Relaxed surfaces of LiGaO2 (I41/amd)

Miller indices refer to the conventional cell with roughly a = 4.0 Å, c = 8.7 Å. A slab's termination, or an adsorbate's site, needn't be the most stable one. Unless it was free, the lattice is the bulk crystal's, which may come from another functional.

A (100) slab (12 Ga, 12 Li and 24 O atoms), relaxed in r2SCAN:
48
Lattice="4.0265 0 0 0 8.514 0 0 0 24.1262" pbc="T T F"
Li 0 0.053 6.944
Li 2.013 2.076 6.944
O 2.013 4.493 6.942
O 0 6.149 6.942
O 0 2.371 7.018
O 2.013 8.272 7.018
Ga 0 4.245 7.123
Ga 2.013 6.398 7.123
O 0 0.175 9.014
O 2.013 1.953 9.014
Ga 0 2.131 8.995
Ga 2.013 8.511 8.995
O 0 4.114 9.071
Li 2.013 4.26 9.082
Li 0 6.383 9.082
O 2.013 6.528 9.071
Li 0 0.005 11.03
Li 2.013 2.124 11.03
O 0 2.314 11.037
O 2.013 8.329 11.037
Ga 0 4.258 11.085
O 2.013 4.436 11.078
O 0 6.206 11.078
Ga 2.013 6.384 11.085
Ga 2.013 0.001 13.042
O 0 0.179 13.048
O 2.013 1.949 13.048
Ga 0 2.127 13.042
O 0 4.072 13.09
Li 2.013 4.262 13.096
Li 0 6.381 13.096
O 2.013 6.571 13.09
Li 0 0.003 15.044
Li 2.013 2.126 15.044
O 0 2.271 15.055
Ga 0 4.254 15.132
O 2.013 4.432 15.112
O 0 6.21 15.112
Ga 2.013 6.388 15.132
O 2.013 8.371 15.055
Ga 0 2.141 17.003
Ga 2.013 8.502 17.003
O 0 4.015 17.108
O 2.013 6.628 17.108
O 0 0.236 17.185
O 2.013 1.892 17.185
Li 2.013 4.31 17.182
Li 0 6.333 17.182

A (101) slab (6 Ga, 6 Li and 12 O atoms), relaxed in r2SCAN:
24
Lattice="4.0265 0 0 -2.0132 4.709 0 0 0 24.0699" pbc="T T F"
Li 2.013 2.275 7.039
O 0 2.259 7.11
O 2.013 4.043 8.015
Ga 0 3.828 8.077
O 2.013 0.918 8.648
Ga 0 1.131 8.696
O 0 2.827 9.733
Li 2.013 3.144 9.861
Li 2.013 0.301 10.69
O 0 0.36 10.728
Ga 0 2.113 11.581
O 2.013 2.279 11.658
O 0 3.899 12.412
Ga 2.013 4.065 12.489
O 0 1.109 13.342
Li 2.013 1.168 13.379
Li 0 3.034 14.209
O 2.013 3.351 14.337
Ga 0 0.338 15.374
O 2.013 0.551 15.422
Ga 2.013 2.35 15.993
O 0 2.135 16.055
Li 0 3.903 17.031
O 2.013 3.919 16.959
